Relaxed structures from a DFT study of a Ge dangling bond (backed by three O) near the interface of GeO2 on Ge(001)

They can include metastable forms and reference structures, such as a clean host or a free molecule. Learned potentials proposed many of the starting structures, and made any amorphous part.

A reaction's end (Ge124H7O63, net moment 1 μB), relaxed in r2SCAN:
194
Lattice="11.3532 0 0 0 11.3532 0 0.4811 -0.3806 28.5721" pbc="T T T"
O 5.008 4.836 0.112
H 4.358 9.271 0.065
O 5.788 0.577 0.599
O 3.166 2.824 0.827
O 8.581 8.224 0.794
H 11.148 5.417 1.021
Ge 7.22 1.366 1.319
Ge 2.034 7.433 1.29
Ge 9.764 9.468 1.32
Ge 1.974 1.648 1.45
Ge 4.286 4.027 1.514
Ge 10.183 4.346 1.525
Ge 3.868 9.162 1.491
Ge 7.457 7.105 1.663
Ge 0.2 8.392 2.662
Ge 3.06 11.174 2.709
Ge 8.607 11.185 2.656
Ge 0.183 2.745 2.761
Ge 5.923 2.788 2.834
Ge 2.947 5.629 2.751
Ge 5.739 8.348 2.863
Ge 8.749 5.586 3.025
Ge 10.076 1.256 4.095
Ge 4.498 1.252 4.16
Ge 1.556 4.193 4.198
Ge 1.529 9.875 4.153
Ge 7.192 9.853 4.177
Ge 7.267 4.165 4.322
Ge 4.401 6.901 4.282
Ge 10.223 7.038 4.269
Ge 3.028 2.72 5.536
Ge 8.714 2.683 5.607
Ge 2.966 8.417 5.585
Ge 8.684 8.451 5.573
Ge 0.119 11.249 5.595
Ge 5.819 5.54 5.717
Ge 0.208 5.578 5.691
Ge 5.859 11.251 5.664
Ge 1.577 1.327 6.972
Ge 10.109 4.132 7.037
Ge 7.278 7.021 7.016
Ge 4.407 9.816 7.022
Ge 10.074 9.839 7.049
Ge 7.293 1.303 7.064
Ge 4.402 4.095 7.071
Ge 1.613 6.999 7.08
Ge 2.983 -0.097 8.401
Ge 0.189 2.726 8.445
Ge 8.676 5.576 8.415
Ge 5.847 8.413 8.447
Ge 8.685 -0.106 8.499
Ge 5.854 2.706 8.469
Ge 3.017 5.558 8.488
Ge 0.151 8.405 8.454
Ge 7.27 4.171 9.844
Ge 1.594 9.83 9.837
Ge 4.399 1.292 9.853
Ge 10.134 1.314 9.887
Ge 1.584 4.135 9.899
Ge 4.457 6.982 9.886
Ge 10.079 6.974 9.866
Ge 7.245 9.826 9.901
Ge 8.71 2.784 11.249
Ge 0.203 -0.132 11.281
Ge 5.78 -0.12 11.289
Ge 3.023 2.713 11.309
Ge 5.857 5.546 11.3
Ge 11.498 5.561 11.286
Ge 3.025 8.432 11.263
Ge 8.668 8.389 11.303
Ge 7.209 1.39 12.578
Ge 1.592 7.006 12.64
Ge 1.631 1.25 12.724
Ge 4.43 4.149 12.74
Ge 10.107 4.155 12.747
Ge 7.242 6.967 12.732
Ge 10.134 9.806 12.687
Ge 4.388 9.828 12.774
Ge 8.63 -0.04 13.892
Ge 5.862 2.72 14.148
Ge 11.572 2.677 14.086
Ge 2.97 5.599 14.084
Ge 11.589 8.383 14.132
Ge 8.687 5.599 14.165
Ge 5.788 8.364 14.154
Ge 2.997 -0.124 14.28
Ge 7.322 9.854 15.321
Ge 10.066 1.24 15.379
Ge 1.633 4.112 15.488
Ge 7.269 4.165 15.572
Ge 4.276 7.013 15.62
Ge 10.189 6.957 15.57
Ge 4.533 1.257 15.651
Ge 1.561 9.77 15.738
Ge 9.174 8.936 16.581
Ge 10.891 10.761 16.735
Ge 8.954 2.879 16.79
Ge 3.344 3.028 16.904
Ge 11.365 5.256 16.895
Ge 5.644 5.455 16.884
Ge 6.033 11.121 16.907
O 10.119 4.079 17.332
Ge 2.958 8.389 17.288
O 4.497 4.244 17.521
H 6.919 0.616 17.818
H 0.607 5.625 18.233
O 6.378 6.44 18.177
O 8.417 8.815 18.195
O 8.462 2.156 18.338
O 10.786 0.151 18.362
O 2.534 2.445 18.37
Ge 4.707 9.717 18.394
O 2.11 7.415 18.589
O 3.941 11.072 19.245
O 10.689 7.471 19.355
O 6.726 3.902 19.553
Ge 9.207 8.375 19.687
O 5.516 8.744 19.651
O 1.108 9.726 19.659
Ge 8.232 3.019 19.831
Ge 6.358 7.214 19.751
Ge 0.971 7.989 19.805
Ge 11.076 10.772 19.913
Ge 2.6 2.962 20.036
O 9.608 4.017 20.198
O 3.82 4.186 20.269
O 1.098 3.76 20.395
O 7.961 7.445 20.461
O 9.729 9.821 20.539
Ge 5.484 4.406 20.703
Ge 3.954 0.226 20.904
O 5.63 6.132 20.936
O 11.515 0.7 20.977
O 2.858 1.571 21.057
O 8.017 1.896 21.15
O 5.587 0.675 21.336
Ge 10.965 3.906 21.29
O 1.269 7.597 21.484
O 3.474 10.232 21.895
Ge 6.549 1.905 22.107
O 10.911 5.437 22.082
O 5.826 3.504 22.163
O 10.752 2.756 22.578
O 5.683 8.441 22.596
Ge 11.25 1.091 22.657
Ge 0.447 6.737 22.784
Ge 4.401 9.514 23.183
O 10.012 0.043 23.254
H 8.104 4.138 23.285
H 8.651 3.642 23.354
O 3.4 2.811 23.605
O 10.475 7.58 23.616
O 1.286 0.953 23.708
O 6.95 1.524 23.745
O 7.724 6.487 23.722
Ge 6.126 7.221 23.802
O 1.725 6.246 23.88
H 3.929 3.516 23.997
O 4.696 6.167 23.983
O 3.213 8.633 24.113
O 4.995 10.837 24.162
Ge 2.101 2.22 24.603
Ge 9.267 6.762 24.623
Ge 3.195 6.944 24.558
O 7.907 10.358 24.649
Ge 6.537 0.104 24.66
Ge 9.512 -0.239 24.933
O 1.004 3.545 24.889
O 10.077 5.29 25.126
O 6.038 8.273 25.212
O 10.501 9.805 25.558
O 2.81 1.51 26.034
Ge 11.251 4.312 25.985
O 8.763 7.667 26.05
O 6.399 0.685 26.306
O 3.089 6.709 26.29
O 1.721 10.167 26.5
Ge 7.116 8.035 26.555
O 10.377 3.001 26.77
O 11.803 7.723 26.907
Ge 11.536 9.444 26.899
Ge 2.662 0.145 27.096
O 0.871 5.097 27.221
O 6.419 6.612 27.283
Ge 1.737 6.628 27.431
O 6.928 9.469 27.54
O 4.2 10.765 27.496
Ge 5.94 10.942 27.575
O 8.121 4.342 27.652
Ge 9.362 3.211 28.198
Ge 6.959 5.409 28.442
O 10.814 9.915 28.425
O 1.776 0.651 28.518
O 8.61 1.639 28.512

A reaction's end (Ge124H7O63, net moment 1 μB), relaxed in r2SCAN:
194
Lattice="11.3532 0 0 0 11.3532 0 0.4811 -0.3806 28.5721" pbc="T T T"
O 5.174 4.709 0.134
H 4.43 9.354 0.089
O 5.514 0.702 0.368
O 3.173 2.855 0.833
O 8.618 8.242 0.829
H 11.15 5.326 0.95
Ge 6.937 1.586 0.961
Ge 2.094 7.424 1.262
Ge 2.022 1.635 1.444
Ge 9.865 9.397 1.396
Ge 4.314 4.031 1.539
Ge 10.166 4.279 1.477
Ge 3.916 9.172 1.499
H 7.956 0.467 1.631
Ge 7.493 7.114 1.688
Ge 0.207 2.714 2.738
Ge 2.988 5.64 2.742
Ge 0.285 8.321 2.686
Ge 3.088 11.159 2.723
Ge 5.902 2.772 2.861
Ge 5.778 8.346 2.885
Ge 8.828 10.992 2.909
Ge 8.789 5.557 3.004
Ge 4.524 1.206 4.186
Ge 10.174 1.254 4.174
Ge 1.591 4.171 4.174
Ge 1.569 9.849 4.171
Ge 7.314 4.135 4.309
Ge 4.442 6.888 4.293
Ge 10.262 6.99 4.278
Ge 7.221 9.783 4.269
Ge 3.057 2.697 5.537
Ge 8.748 2.664 5.628
Ge 3.01 8.397 5.603
Ge 8.726 8.38 5.619
Ge 0.197 11.225 5.649
Ge 0.251 5.54 5.697
Ge 5.863 5.511 5.716
Ge 5.894 11.227 5.705
Ge 1.639 1.308 7.016
Ge 7.329 1.286 7.088
Ge 4.435 4.075 7.069
Ge 10.15 4.106 7.054
Ge 1.647 6.976 7.087
Ge 7.313 6.968 7.058
Ge 4.443 9.789 7.051
Ge 10.112 9.812 7.062
Ge 8.718 5.535 8.445
Ge 3.036 11.233 8.435
Ge 0.225 2.701 8.464
Ge 5.883 2.691 8.48
Ge 3.052 5.537 8.494
Ge 0.187 8.381 8.468
Ge 5.883 8.382 8.466
Ge 8.722 11.222 8.513
Ge 1.629 9.809 9.85
Ge 4.442 1.274 9.876
Ge 10.166 1.292 9.904
Ge 1.617 4.118 9.91
Ge 7.303 4.143 9.865
Ge 4.485 6.961 9.901
Ge 10.113 6.951 9.88
Ge 7.277 9.805 9.913
Ge 5.819 -0.138 11.308
Ge 3.055 2.695 11.317
Ge 8.737 2.757 11.268
Ge 5.887 5.525 11.31
Ge 11.532 5.545 11.298
Ge 3.053 8.413 11.277
Ge 8.7 8.369 11.31
Ge 0.236 11.2 11.291
Ge 7.236 1.373 12.601
Ge 1.662 1.234 12.73
Ge 4.456 4.133 12.746
Ge 1.617 6.992 12.653
Ge 7.27 6.952 12.736
Ge 10.164 9.786 12.691
Ge 10.136 4.139 12.754
Ge 4.416 9.814 12.785
Ge 8.663 -0.06 13.893
Ge 0.249 2.662 14.089
Ge 2.996 5.584 14.085
Ge 0.257 8.367 14.142
Ge 5.879 2.707 14.159
Ge 8.715 5.589 14.168
Ge 5.814 8.346 14.158
Ge 3.025 -0.136 14.291
Ge 7.351 9.839 15.314
Ge 10.098 1.222 15.374
Ge 1.656 4.104 15.488
Ge 7.29 4.159 15.568
Ge 10.211 6.946 15.583
Ge 4.295 6.996 15.62
Ge 4.551 1.25 15.67
Ge 1.579 9.758 15.741
Ge 9.193 8.928 16.585
Ge 10.913 10.751 16.743
Ge 8.977 2.867 16.763
Ge 3.353 3.027 16.92
Ge 11.388 5.241 16.9
Ge 5.664 5.445 16.886
Ge 6.065 11.108 16.895
O 10.142 4.059 17.321
Ge 2.968 8.37 17.282
O 4.518 4.237 17.531
H 6.944 0.585 17.825
H 0.624 5.599 18.244
O 6.391 6.456 18.166
O 8.416 8.829 18.192
O 8.47 2.145 18.305
O 10.809 0.15 18.365
O 2.486 2.498 18.377
Ge 4.717 9.712 18.358
O 2.116 7.409 18.59
O 3.948 -0.256 19.168
O 10.685 7.481 19.324
O 6.742 3.914 19.509
O 5.525 8.763 19.635
Ge 6.366 7.234 19.738
Ge 9.209 8.389 19.681
O 1.118 9.721 19.666
Ge 8.246 3.022 19.788
Ge 0.966 7.984 19.794
Ge 11.091 10.776 19.92
Ge 2.594 2.976 20.053
O 9.631 4.002 20.172
O 3.829 4.188 20.263
O 1.115 3.763 20.511
O 7.965 7.459 20.458
O 9.737 9.828 20.538
Ge 5.499 4.416 20.662
Ge 3.956 0.224 20.835
O 5.634 6.139 20.908
O 11.525 0.707 20.979
O 2.873 1.567 21.04
O 8.027 1.896 21.101
O 5.588 0.685 21.263
Ge 10.934 3.878 21.328
O 1.223 7.569 21.475
O 3.47 10.193 21.772
Ge 6.549 1.914 22.037
O 5.874 3.529 22.121
O 10.845 5.414 22.109
O 5.65 8.396 22.523
O 10.644 2.706 22.588
Ge 11.268 1.076 22.667
Ge 11.717 6.746 22.775
Ge 4.372 9.484 23.08
O 10.179 -0.108 23.295
O 3.459 2.885 23.591
O 7.653 6.413 23.649
O 10.375 7.603 23.573
O 1.357 1.033 23.652
O 6.963 1.536 23.669
Ge 6.061 7.16 23.719
O 4.606 6.137 23.901
O 1.624 6.293 23.908
H 3.948 3.633 23.957
O 3.175 8.64 24.03
O 4.971 10.835 24.009
Ge 6.503 0.098 24.529
Ge 3.139 6.96 24.509
O 7.867 10.358 24.5
Ge 2.136 2.305 24.562
Ge 9.176 6.738 24.561
O 1.018 3.62 24.808
Ge 9.451 -0.287 24.883
O 10.044 5.285 25.012
O 5.954 8.203 25.14
H 9.387 1.014 25.654
O 10.191 9.757 25.758
Ge 11.254 4.381 25.896
O 2.788 1.626 26.04
O 8.631 7.554 26.022
O 6.285 0.671 26.162
O 3.088 6.759 26.247
O 1.421 10.452 26.305
Ge 7.005 8.013 26.507
O 10.396 3.073 26.701
O 0.496 7.831 26.907
Ge 11.436 9.52 26.929
Ge 2.572 0.194 26.999
O 0.835 5.184 27.149
O 4.047 10.615 27.217
Ge 1.745 6.684 27.4
O 6.277 6.692 27.387
O 6.845 9.509 27.41
Ge 5.764 10.912 27.389
O 8.247 4.635 27.554
Ge 9.323 3.332 28.073
O 8.313 1.882 28.168
Ge 6.978 5.477 28.447
O 1.829 0.62 28.52
O 10.873 9.937 28.541

A reaction's end (Ge124H7O63, net moment 1 μB), relaxed in r2SCAN:
194
Lattice="11.3532 0 0 0 11.3532 0 0.4811 -0.3806 28.5721" pbc="T T T"
O 5.014 4.828 0.105
H 4.368 9.273 0.061
O 5.798 0.568 0.582
O 3.17 2.824 0.817
O 8.584 8.224 0.788
H 11.154 5.423 1.015
Ge 7.222 1.365 1.31
Ge 2.041 7.434 1.282
Ge 9.767 9.47 1.308
Ge 1.979 1.646 1.437
Ge 4.289 4.024 1.51
Ge 10.192 4.355 1.53
Ge 3.874 9.164 1.485
Ge 7.46 7.107 1.659
Ge 8.612 11.185 2.648
Ge 2.953 5.631 2.744
Ge 0.204 8.394 2.652
Ge 3.064 11.175 2.702
Ge 0.191 2.745 2.755
Ge 5.926 2.786 2.827
Ge 5.744 8.35 2.859
Ge 8.753 5.591 3.025
Ge 10.08 1.258 4.087
Ge 1.533 9.875 4.146
Ge 4.501 1.252 4.156
Ge 1.563 4.193 4.192
Ge 7.197 9.855 4.171
Ge 7.27 4.164 4.316
Ge 4.405 6.902 4.277
Ge 10.228 7.043 4.264
Ge 3.033 2.721 5.532
Ge 8.719 2.684 5.601
Ge 2.97 8.417 5.579
Ge 8.689 8.454 5.569
Ge 0.123 11.251 5.588
Ge 5.823 5.54 5.712
Ge 0.212 5.579 5.684
Ge 5.864 11.252 5.659
Ge 1.581 1.328 6.967
Ge 10.113 4.133 7.03
Ge 7.282 7.022 7.01
Ge 4.411 9.817 7.016
Ge 10.079 9.842 7.045
Ge 7.297 1.304 7.059
Ge 4.407 4.096 7.067
Ge 1.618 7 7.075
Ge 2.988 -0.096 8.396
Ge 0.193 2.728 8.439
Ge 8.681 5.577 8.41
Ge 0.156 8.406 8.449
Ge 5.852 8.414 8.441
Ge 8.69 -0.105 8.495
Ge 5.859 2.707 8.465
Ge 3.021 5.559 8.484
Ge 4.403 1.293 9.848
Ge 7.275 4.173 9.84
Ge 1.6 9.831 9.832
Ge 10.138 1.316 9.883
Ge 1.588 4.136 9.894
Ge 4.462 6.984 9.882
Ge 10.084 6.974 9.861
Ge 7.25 9.826 9.896
Ge 8.714 2.785 11.246
Ge 0.209 -0.13 11.275
Ge 5.785 -0.12 11.284
Ge 3.028 2.714 11.304
Ge 5.862 5.547 11.296
Ge 11.503 5.562 11.281
Ge 3.03 8.434 11.259
Ge 8.673 8.389 11.298
Ge 7.212 1.392 12.574
Ge 1.598 7.005 12.637
Ge 1.637 1.252 12.72
Ge 4.434 4.15 12.736
Ge 10.113 4.157 12.744
Ge 7.247 6.967 12.727
Ge 10.141 9.806 12.68
Ge 4.393 9.83 12.771
Ge 8.637 -0.038 13.882
Ge 5.863 2.72 14.146
Ge 11.579 2.68 14.083
Ge 2.976 5.6 14.083
Ge 0.242 8.382 14.126
Ge 5.793 8.363 14.149
Ge 8.691 5.599 14.162
Ge 3.003 -0.121 14.277
Ge 7.33 9.856 15.31
Ge 10.073 1.239 15.369
Ge 1.64 4.113 15.489
Ge 7.272 4.164 15.569
Ge 4.283 7.014 15.62
Ge 10.194 6.958 15.565
Ge 4.535 1.26 15.655
Ge 1.568 9.769 15.73
Ge 9.179 8.938 16.573
Ge 10.899 10.76 16.725
Ge 8.96 2.875 16.782
Ge 3.346 3.032 16.918
Ge 11.369 5.258 16.892
Ge 5.65 5.454 16.885
Ge 6.045 11.122 16.897
O 10.12 4.081 17.32
Ge 2.965 8.394 17.286
O 4.502 4.249 17.529
H 6.93 0.616 17.809
H 0.604 5.627 18.234
O 6.392 6.438 18.175
O 8.418 8.82 18.184
O 10.809 0.153 18.349
O 8.476 2.15 18.332
O 2.526 2.468 18.386
Ge 4.722 9.718 18.386
O 2.114 7.427 18.588
O 3.975 11.085 19.237
O 10.697 7.49 19.343
O 6.754 3.902 19.555
O 5.527 8.744 19.644
Ge 6.371 7.215 19.748
Ge 9.213 8.389 19.677
O 1.122 9.738 19.684
Ge 8.261 3.018 19.824
Ge 0.978 8 19.807
Ge 11.085 10.787 19.908
Ge 2.619 2.956 20.06
O 9.646 4.01 20.178
O 3.86 4.158 20.293
O 1.136 3.764 20.466
O 7.974 7.452 20.454
O 9.73 9.839 20.523
Ge 5.521 4.403 20.716
Ge 3.986 0.225 20.9
O 5.648 6.132 20.934
O 11.503 0.732 20.958
O 2.87 1.55 21.061
O 8.057 1.908 21.157
O 5.614 0.7 21.326
Ge 10.972 3.895 21.309
O 1.27 7.585 21.481
O 3.521 10.217 21.876
Ge 6.588 1.912 22.11
O 10.903 5.429 22.096
O 5.9 3.525 22.184
Ge 11.24 1.091 22.648
O 10.701 2.747 22.589
O 5.712 8.413 22.579
Ge 0.447 6.731 22.784
O 10.053 -0.012 23.238
Ge 4.439 9.496 23.167
O 3.414 2.819 23.594
O 10.472 7.567 23.616
O 1.289 0.964 23.687
O 7 1.521 23.743
O 7.729 6.428 23.712
Ge 6.139 7.183 23.781
O 1.724 6.25 23.886
H 3.942 3.51 24.015
O 4.696 6.147 23.968
O 3.24 8.627 24.093
O 5.037 10.827 24.134
Ge 3.205 6.941 24.547
Ge 6.572 0.095 24.646
Ge 2.113 2.219 24.586
Ge 9.265 6.733 24.611
O 7.936 10.35 24.632
Ge 9.536 -0.28 24.894
O 1.003 3.533 24.877
O 10.067 5.253 25.106
O 6.05 8.245 25.186
O 10.502 9.785 25.547
H 9.518 0.973 25.744
O 2.815 1.493 26.014
Ge 11.26 4.308 25.976
O 8.761 7.637 26.039
H 4.103 4.103 26.2
O 6.421 0.674 26.292
O 3.1 6.737 26.284
Ge 7.117 8.018 26.538
O 1.722 10.156 26.492
O 10.396 3.009 26.789
O 11.8 7.715 26.913
Ge 11.532 9.437 26.886
Ge 2.666 0.134 27.081
O 0.891 5.097 27.202
O 6.411 6.607 27.282
Ge 1.747 6.632 27.423
O 6.932 9.458 27.515
O 4.209 10.759 27.475
O 8.129 4.349 27.649
Ge 5.949 10.933 27.558
Ge 9.369 3.224 28.208
Ge 6.962 5.409 28.439
O 10.807 9.916 28.411
O 1.786 0.645 28.505
O 8.617 1.649 28.512

A reaction's end (Ge124H7O63, net moment 1 μB), relaxed in r2SCAN:
194
Lattice="11.3532 0 0 0 11.3532 0 0.4811 -0.3806 28.5721" pbc="T T T"
O 5.038 4.808 0.091
H 4.41 9.324 0.077
O 5.706 0.762 0.476
O 8.733 8.036 0.745
O 3.166 2.829 0.812
H 11.179 5.44 1.044
Ge 7.162 1.47 1.238
Ge 2.065 7.452 1.269
Ge 9.814 9.38 1.264
Ge 1.989 1.637 1.433
H 7.225 10.194 1.41
Ge 4.285 4.032 1.497
Ge 10.211 4.358 1.522
Ge 3.913 9.17 1.496
Ge 7.5 7.076 1.662
Ge 8.29 10.933 2.352
Ge 0.179 2.715 2.743
Ge 2.939 5.628 2.728
Ge 0.24 8.396 2.668
Ge 3.086 11.176 2.705
Ge 5.916 2.821 2.853
Ge 5.77 8.326 2.879
Ge 8.77 5.567 3.04
Ge 10.047 1.225 4.056
Ge 4.517 1.247 4.161
Ge 1.559 4.176 4.177
Ge 7.188 9.811 4.233
Ge 1.559 9.88 4.155
Ge 7.29 4.159 4.344
Ge 4.406 6.869 4.263
Ge 10.245 7.036 4.263
Ge 3.04 2.717 5.526
Ge 8.747 2.669 5.604
Ge 2.994 8.41 5.574
Ge 8.719 8.443 5.594
Ge 0.12 11.248 5.573
Ge 5.827 5.535 5.719
Ge 0.229 5.57 5.68
Ge 5.878 11.258 5.68
Ge 1.582 1.327 6.958
Ge 10.126 4.138 7.036
Ge 7.29 7.019 7.017
Ge 4.422 9.815 7.021
Ge 7.316 1.309 7.07
Ge 4.414 4.089 7.071
Ge 1.635 6.997 7.07
Ge 10.104 9.841 7.056
Ge 2.993 -0.1 8.395
Ge 0.204 2.727 8.438
Ge 8.691 5.577 8.415
Ge 5.863 8.416 8.446
Ge 8.704 -0.107 8.499
Ge 5.869 2.704 8.47
Ge 3.033 5.557 8.484
Ge 0.176 8.402 8.453
Ge 4.41 1.291 9.845
Ge 7.284 4.174 9.842
Ge 1.612 9.831 9.837
Ge 10.15 1.317 9.884
Ge 1.598 4.137 9.893
Ge 4.472 6.985 9.882
Ge 10.095 6.978 9.862
Ge 7.262 9.828 9.899
Ge 8.725 2.787 11.246
Ge 0.22 -0.128 11.277
Ge 5.794 -0.119 11.285
Ge 3.039 2.715 11.301
Ge 5.873 5.549 11.296
Ge 11.513 5.565 11.279
Ge 3.043 8.436 11.261
Ge 8.686 8.393 11.299
Ge 7.218 1.397 12.572
Ge 1.605 7.01 12.634
Ge 1.649 1.255 12.718
Ge 4.442 4.154 12.732
Ge 10.123 4.161 12.741
Ge 7.257 6.973 12.724
Ge 10.15 9.811 12.68
Ge 4.404 9.833 12.772
Ge 8.645 -0.034 13.879
Ge 0.237 2.685 14.078
Ge 5.87 2.727 14.142
Ge 2.984 5.604 14.077
Ge 0.251 8.389 14.124
Ge 5.804 8.367 14.148
Ge 8.702 5.607 14.158
Ge 3.013 -0.116 14.276
Ge 7.339 9.861 15.308
Ge 10.085 1.245 15.361
Ge 1.649 4.12 15.484
Ge 7.28 4.174 15.559
Ge 4.289 7.018 15.613
Ge 10.203 6.967 15.563
Ge 4.543 1.268 15.653
Ge 1.576 9.776 15.728
Ge 9.188 8.947 16.571
Ge 10.908 10.769 16.723
Ge 8.97 2.885 16.763
Ge 6.053 -0.223 16.893
Ge 3.354 3.04 16.913
Ge 11.379 5.266 16.887
Ge 5.659 5.463 16.878
O 10.127 4.09 17.308
Ge 2.971 8.397 17.279
O 4.513 4.255 17.522
H 6.939 0.62 17.808
H 0.612 5.63 18.231
O 6.396 6.461 18.16
O 8.424 8.835 18.181
O 10.812 0.166 18.346
O 8.482 2.163 18.311
O 2.524 2.482 18.378
Ge 4.724 9.726 18.373
O 2.12 7.433 18.584
O 3.963 11.092 19.214
O 10.702 7.5 19.334
O 6.762 3.925 19.529
O 5.533 8.761 19.636
Ge 6.377 7.233 19.736
Ge 9.22 8.402 19.674
O 1.127 9.748 19.668
Ge 8.269 3.038 19.798
Ge 0.982 8.01 19.799
Ge 11.094 10.799 19.904
Ge 2.622 2.97 20.052
O 9.652 4.027 20.163
O 3.861 4.175 20.274
O 7.979 7.465 20.448
O 1.14 3.777 20.466
O 9.739 9.851 20.52
Ge 5.524 4.419 20.689
Ge 3.984 0.231 20.878
O 5.649 6.146 20.914
O 11.523 0.742 20.953
O 2.88 1.564 21.052
O 8.061 1.916 21.118
O 5.616 0.703 21.289
Ge 10.972 3.911 21.302
O 1.268 7.601 21.475
O 3.516 10.217 21.847
Ge 6.59 1.919 22.067
O 10.901 5.445 22.087
O 5.903 3.532 22.15
Ge 11.255 1.108 22.641
O 10.694 2.757 22.576
O 5.714 8.424 22.568
Ge 0.442 6.749 22.778
Ge 4.432 9.501 23.143
O 10.081 -0.011 23.228
O 3.432 2.847 23.585
O 10.466 7.592 23.603
O 1.307 1 23.678
O 7.013 1.529 23.694
O 7.732 6.449 23.7
Ge 6.14 7.196 23.772
O 4.7 6.153 23.94
O 1.723 6.265 23.874
H 3.958 3.553 23.98
O 3.242 8.633 24.081
O 5.028 10.846 24.09
Ge 3.212 6.943 24.53
Ge 6.567 0.108 24.594
Ge 2.124 2.261 24.576
Ge 9.261 6.762 24.606
O 7.926 10.358 24.584
O 1.018 3.582 24.849
Ge 9.525 -0.276 24.871
O 10.077 5.287 25.089
O 6.035 8.248 25.184
O 10.443 9.769 25.549
H 9.502 0.978 25.72
O 2.811 1.569 26.027
Ge 11.274 4.345 25.955
O 8.738 7.642 26.043
O 6.406 0.712 26.225
O 3.137 6.694 26.262
O 1.673 10.262 26.377
Ge 7.099 8.051 26.543
O 10.408 3.042 26.76
O 0.526 7.736 26.796
Ge 11.553 9.445 26.828
Ge 2.661 0.169 27.044
O 0.891 5.12 27.201
O 6.39 6.675 27.346
Ge 1.776 6.642 27.396
O 4.191 10.737 27.38
Ge 5.919 -0.363 27.5
O 6.926 9.525 27.482
O 8.15 4.416 27.609
Ge 9.384 3.285 28.174
Ge 6.965 5.425 28.441
O 10.884 9.852 28.395
O 1.807 0.62 28.502
O 8.607 1.719 28.466
